Relaxed crystal structures

Na2CoTe2F (P-3m1), relaxed in r2SCAN+rVV10:
{"group": "P-3m1", "cell": {"a": 3.779, "c": 19.165}, "sites": [["Na", "1a", 0, 0, 0], ["Na", "1b", 0, 0, 0.5], ["Na", "2d", "1/3", "2/3", 0.1164], ["Co", "2d", "1/3", "2/3", 0.692], ["Te", "2c", 0, 0, 0.2381], ["Te", "2d", "1/3", "2/3", 0.378], ["F", "2d", "1/3", "2/3", 0.9428]]}

CoAl3Te (P4/nmm), relaxed in r2SCAN+rVV10:
{"group": "P4/nmm", "origin": 1, "cell": {"a": 3.957, "c": 12.433}, "sites": [["Al", "2a", 0, 0, 0], ["Al", "4f", 0, 0, 0.2241], ["Co", "2c", 0, 0.5, 0.12], ["Te", "2c", 0, 0.5, 0.6172]]}

CoCuAl6Te2 (P4mm), relaxed in r2SCAN+rVV10:
{"group": "P4mm", "cell": {"a": 4.017, "c": 12.357}, "sites": [["Al", "2c", 0.5, 0, 0.5], ["Al", "2c", 0.5, 0, 0.7182], ["Al", "2c", 0.5, 0, 0.2686], ["Co", "1a", 0, 0, 0.6138], ["Cu", "1b", 0.5, 0.5, 0.3737], ["Te", "1b", 0.5, 0.5, 0.8772], ["Te", "1a", 0, 0, 0.1118]]}

Hf6CoTe2 (P-62m), relaxed in r2SCAN+rVV10:
{"group": "P-62m", "cell": {"a": 7.653, "c": 3.562}, "sites": [["Hf", "3f", 0.2378, 0, 0], ["Hf", "3g", 0.5986, 0, 0.5], ["Co", "1b", 0, 0, 0.5], ["Te", "2c", "1/3", "2/3", 0]]}

Hf3Ta3CoTe2 (P-62m), relaxed in r2SCAN+rVV10:
{"group": "P-62m", "cell": {"a": 7.359, "c": 3.613}, "sites": [["Ta", "3f", 0.2352, 0, 0], ["Hf", "3g", 0.6049, 0, 0.5], ["Co", "1b", 0, 0, 0.5], ["Te", "2c", "1/3", "2/3", 0]]}

CoHf2Te2 (P63/mmc), relaxed in r2SCAN+rVV10:
{"group": "P6_3/mmc", "cell": {"a": 3.724, "c": 20.249}, "sites": [["Co", "2d", "1/3", "2/3", 0.75], ["Hf", "4e", 0, 0, 0.1702], ["Te", "4f", "1/3", "2/3", 0.0785]]}

Hf3Zr3CoTe2 (P-62m), relaxed in r2SCAN+rVV10:
{"group": "P-62m", "cell": {"a": 7.715, "c": 3.582}, "sites": [["Zr", "3f", 0.2401, 0, 0], ["Hf", "3g", 0.5982, 0, 0.5], ["Co", "1b", 0, 0, 0.5], ["Te", "2c", "1/3", "2/3", 0]]}

LuHf5CoTe2 (Amm2), relaxed in r2SCAN+rVV10:
{"group": "Amm2", "cell": {"a": 3.577, "b": 13.43, "c": 7.719}, "sites": [["Hf", "2a", 0, 0, 0.236], ["Hf", "4d", 0, 0.1193, 0.8846], ["Lu", "2b", 0.5, 0, 0.5996], ["Hf", "4e", 0.5, 0.3011, 0.7005], ["Co", "2b", 0.5, 0, 0.0019], ["Te", "4d", 0, 0.3312, 0.0007]]}
